Relaxed structures from a DFT study of the aqueous equilibrium [HfCl2(H2O)5]²⁺ + Cl⁻ ⇌ [HfCl3(H2O)5]⁺

They can include metastable forms and fragments. Learned potentials proposed many of the starting structures.

A dissolved species (3 Cl, 8 H, 1 Hf and 4 O atoms, charge +1, singlet), relaxed in B3LYP-D4 in a continuum of water:
16
pbc="F F F"
Hf 0.473 0.031 -0.015
Cl 0.241 -2.333 -0.593
Cl 2.946 0.144 -0.109
Cl 0.077 2.369 0.568
O 1.154 -0.454 2.032
O -1.431 0.283 -1.28
O 0.948 0.55 -2.113
O -1.297 -0.378 1.4
H 2.066 -0.523 2.357
H 0.532 -0.659 2.751
H -1.951 -0.513 -1.492
H -2.078 0.96 -1.013
H 1.826 0.632 -2.519
H 0.261 0.694 -2.786
H -1.912 0.353 1.59
H -1.855 -1.155 1.222

A dissolved species (3 Cl, 10 H, 1 Hf and 5 O atoms, charge +1, singlet), relaxed in B3LYP-D4 in a continuum of water:
19
pbc="F F F"
Hf 0.217 0.237 0.253
Cl 0.251 1.821 -1.69
Cl 2.245 1.031 1.443
Cl -0.772 -0.206 2.586
O 0.7 -1.892 0.807
O -0.48 2.285 1.064
O -2.063 0.238 -0.014
O 2.069 -0.524 -0.963
O -0.38 -1.157 -1.489
H 2.892 -0.012 -0.908
H -2.614 0.703 0.637
H -0.887 -0.808 -2.241
H 0.634 -2.191 1.729
H -0.992 2.864 0.474
H 1.471 -2.322 0.396
H -0.929 2.284 1.927
H 1.925 -0.742 -1.899
H -2.476 0.383 -0.882
H -0.81 -1.991 -1.23

A dissolved species (3 Cl, 6 H, 1 Hf and 3 O atoms, charge +1, singlet), relaxed in B3LYP-D4 in a continuum of water:
13
pbc="F F F"
Hf 0.831 -0.277 0.325
Cl 0.961 -1.353 2.475
Cl 2.142 -1.881 -0.896
Cl 2.587 1.323 0.692
O 0.225 0.503 -1.649
O -1.083 -1.367 0.111
O -0.542 1.321 1.001
H 0.421 0.144 -2.531
H -0.352 2.268 1.111
H -1.675 -1.236 -0.65
H -1.57 -1.866 0.788
H -1.508 1.211 0.971
H -0.437 1.209 -1.749

A dissolved species (3 Cl, 8 H, 1 Hf and 4 O atoms, charge +1, singlet), relaxed in B3LYP-D4 in a continuum of water:
16
pbc="F F F"
Hf -0.19 -0.422 0.086
Cl -1.175 -2.649 0.539
Cl -2.123 0.921 0.734
Cl 2.007 -1.195 -0.655
O 0.082 1.166 -1.56
O 0.294 -0.855 2.202
O -1.148 -1.034 -1.811
O 1.006 1.292 1.047
H -1.117 -0.49 -2.616
H 1.904 1.475 0.719
H -0.341 2.033 -1.431
H 0.793 -0.239 2.765
H -1.609 -1.868 -1.996
H 0.572 2.158 1.134
H 0.986 1.355 -1.867
H 0.059 -1.648 2.711

A dissolved species (3 Cl, 8 H, 1 Hf and 4 O atoms, charge +1, singlet), relaxed in B3LYP-D4 in a continuum of water:
16
pbc="F F F"
Hf 0.43 0.016 -0.009
Cl 0.221 -2.318 -0.716
Cl 2.915 0.042 -0.096
Cl 0.144 2.376 0.582
O 1.11 -0.477 2.048
O -1.449 0.373 -1.258
O 0.944 0.585 -2.093
O -1.339 -0.406 1.347
H 2.048 -0.52 2.299
H 0.576 -0.423 2.859
H -2.075 -0.347 -1.449
H -1.979 1.181 -1.145
H 1.831 0.626 -2.486
H 0.274 0.701 -2.787
H -2.233 -0.181 1.039
H -1.419 -1.227 1.864

A dissolved species with 12 outer waters (3 Cl, 32 H, 1 Hf and 16 O atoms, charge +1, singlet), relaxed in B3LYP-D4 in a continuum of water:
52
pbc="F F F"
Hf 1.068 0.428 -0.773
Cl 0.983 -1.897 -1.727
Cl 3.534 0.604 -1.433
Cl 0.9 2.735 0.111
O 2.198 -0.115 0.994
O -0.991 0.762 -1.543
O 1.146 1.238 -2.835
O -0.348 -0.363 0.712
H 3.093 -0.546 1.044
H 1.834 -0.097 1.93
H -1.639 0.004 -1.463
H -1.506 1.57 -1.258
H 2.003 1.284 -3.286
H 0.41 1.173 -3.531
H -1.187 0.105 0.984
H -0.174 -1.111 1.347
O -0.383 2.006 3.213
H -1.183 1.679 2.746
H 0.112 2.461 2.51
O -2.776 -1.195 -1.296
H -2.472 -1.778 -0.582
H -2.815 -1.767 -2.079
O -2.576 2.698 -0.664
H -2.262 3.611 -0.572
H -3.399 2.735 -1.217
O 2.293 -3.44 1.03
H 3.065 -2.866 1.232
H 2.018 -3.164 0.139
O 3.935 -0.765 4.175
H 3.017 -0.435 4.042
H 4.447 0.011 4.447
O 1.327 -0.12 3.49
H 0.675 0.626 3.492
H 0.803 -0.943 3.386
O 4.31 -1.574 1.61
H 4.324 -1.303 2.566
H 5.223 -1.525 1.29
O -2.426 1.066 1.529
H -2.604 1.698 0.79
H -3.273 0.645 1.741
O -4.817 2.706 -2.192
H -4.635 2.381 -3.088
H -5.487 2.096 -1.844
O 0.192 -2.37 2.389
H -0.488 -3.037 2.565
H 0.949 -2.843 1.95
O -0.64 0.992 -4.712
H -1.46 1.47 -4.51
H -0.873 0.031 -4.642
O -1.002 -1.697 -4.401
H -1.907 -2.011 -4.246
H -0.534 -1.857 -3.56

A dissolved species with 12 outer waters (3 Cl, 32 H, 1 Hf and 16 O atoms, charge +1, singlet), relaxed in B3LYP-D4 in a continuum of water:
52
pbc="F F F"
Hf 0.692 1.41 -0.689
Cl 0.33 -1.008 -1.294
Cl 3.149 1.331 -1.333
Cl 0.793 3.793 -0.076
O 1.767 0.865 1.129
O -1.338 1.981 -1.448
O 0.762 1.781 -2.857
O -0.762 0.972 0.943
H 2.695 0.502 1.189
H 1.383 0.78 2.052
H -1.988 1.249 -1.615
H -1.867 2.697 -0.987
H 1.51 1.532 -3.465
H -0.063 1.835 -3.414
H -1.731 1.179 0.843
H -0.758 0.072 1.375
O 1.175 -2.234 3.21
H 1.693 -2.435 2.389
H 1.266 -3.002 3.794
O 2.443 -2.512 0.829
H 2.723 -3.395 0.483
H 1.844 -2.131 0.16
O 1.071 0.487 3.645
H 1.116 -0.497 3.647
H 0.153 0.698 3.871
O 4.061 -0.433 1.563
H 3.61 -1.277 1.318
H 4.169 -0.478 2.525
O -3.194 0.027 -1.69
H -2.826 -0.867 -1.774
H -3.853 0.1 -2.399
O -3.491 -0.474 3.024
H -2.662 -0.936 2.755
H -4.161 -1.17 3.097
O -3.45 1.195 0.862
H -3.613 0.593 1.629
H -3.573 0.661 0.05
O 3.277 -4.978 -0.007
H 2.598 -5.498 -0.465
H 4.015 -4.934 -0.637
O -1.321 1.901 -4.549
H -1.408 1.066 -5.035
H -2.156 1.988 -4.062
O 2.679 1.121 -4.613
H 3.426 0.792 -4.087
H 2.414 0.366 -5.164
O -1.12 -1.451 2.004
H -1.26 -2.053 1.256
H -0.349 -1.824 2.501
O -2.922 3.678 -0.144
H -3.644 4.016 -0.695
H -3.306 2.923 0.356

A dissolved species with 12 outer waters (3 Cl, 34 H, 1 Hf and 17 O atoms, charge +1, singlet), relaxed in B3LYP-D4 in a continuum of water:
55
pbc="F F F"
Hf 1.07 0.825 0.722
Cl 1.653 2.105 -1.464
Cl 2.934 2.12 1.793
Cl 0.205 1.119 3.247
O 1.148 -1.159 1.73
O -0.078 2.729 0.762
O -1.172 0.269 0.63
O 3.014 -0.226 0.11
O 0.704 -0.616 -0.99
H 3.891 0.244 -0.021
H -1.712 0.6 1.366
H 0.086 -0.403 -1.741
H 0.445 -1.393 2.399
H -0.283 3.223 -0.077
H 1.196 -1.957 1.146
H -0.908 2.832 1.31
H 2.869 -0.758 -0.689
H -1.446 -0.69 0.498
H 0.621 -1.585 -0.787
O -2.96 1.022 3.647
H -1.996 0.85 3.679
H -3.342 0.218 3.261
O -1.99 -2.228 0.24
H -2.298 -2.305 -0.704
H -2.742 -2.492 0.792
O -2.45 1.645 -1.513
H -3.413 1.55 -1.457
H -2.091 1.211 -0.708
O -1.051 -0.168 -2.963
H -0.736 0.113 -3.835
H -1.61 0.569 -2.612
O 4.589 3.38 -1.148
H 3.648 3.113 -1.21
H 4.838 3.615 -2.056
O 5.386 0.882 -0.33
H 5.813 0.426 -1.072
H 5.207 1.798 -0.657
O -1.115 4.046 -1.352
H -0.51 4.086 -2.108
H -1.69 3.265 -1.53
O 1.461 -5.427 -1.149
H 1.239 -6.213 -0.624
H 1.098 -5.612 -2.029
O 0.597 -3.093 -0.03
H 0.865 -3.951 -0.44
H -0.371 -3.111 0.131
O -2.46 3.13 1.914
H -3.063 3.122 1.156
H -2.766 2.394 2.496
O -2.64 -2.331 -2.369
H -2.058 -1.612 -2.713
H -2.318 -3.143 -2.79
O -0.725 -2.128 3.391
H -1.149 -1.442 3.931
H -1.435 -2.459 2.817

A dissolved species with 12 outer waters (3 Cl, 34 H, 1 Hf and 17 O atoms, charge +1, singlet), relaxed in B3LYP-D4 in a continuum of water:
55
pbc="F F F"
Hf 1.149 1.036 1.253
Cl 0.801 2.575 -0.809
Cl 3.111 2.366 2.113
Cl 0.638 0.814 3.834
O 1.9 -0.926 1.889
O 0.15 2.983 1.961
O -1.095 0.582 1.437
O 2.941 0.521 -0.069
O 0.438 -0.389 -0.312
H 3.472 1.275 -0.43
H -1.611 1.123 2.056
H 0.408 -0.318 -1.294
H 1.491 -1.479 2.614
H -0.69 3.333 1.533
H 2.197 -1.583 1.191
H -0.013 2.944 2.919
H 2.81 -0.096 -0.832
H -1.644 0.491 0.6
H 0.17 -1.323 -0.1
O 2.759 -1.221 -2.169
H 3.461 -1.191 -2.837
H 1.913 -1.054 -2.642
O -4.14 2.251 0.747
H -4.384 1.884 1.611
H -3.738 1.5 0.253
O -1.605 -2.085 2.34
H -1.498 -1.134 2.121
H -2.502 -2.181 2.692
O -1.637 -2.773 -2.396
H -1.674 -3.554 -2.972
H -2.551 -2.445 -2.362
O -2.696 0.361 -0.658
H -2.321 0.748 -1.487
H -2.935 -0.555 -0.868
O -1.442 1.513 -2.791
H -0.791 2.036 -2.278
H -1.881 2.14 -3.387
O 0.175 -0.726 -3.014
H -0.38 0.065 -3.183
H -0.463 -1.464 -2.886
O -0.331 -2.932 0.051
H -0.931 -2.814 0.82
H -0.892 -2.992 -0.754
O 0.777 -2.657 3.582
H -0.142 -2.55 3.241
H 1.058 -3.533 3.275
O -2.051 4.007 0.923
H -1.881 4.276 0.008
H -2.813 3.374 0.869
O 4.26 2.578 -1.266
H 3.509 3.182 -1.391
H 4.509 2.314 -2.166
O 2.468 -2.837 0.11
H 2.647 -2.38 -0.74
H 1.52 -3.082 0.052
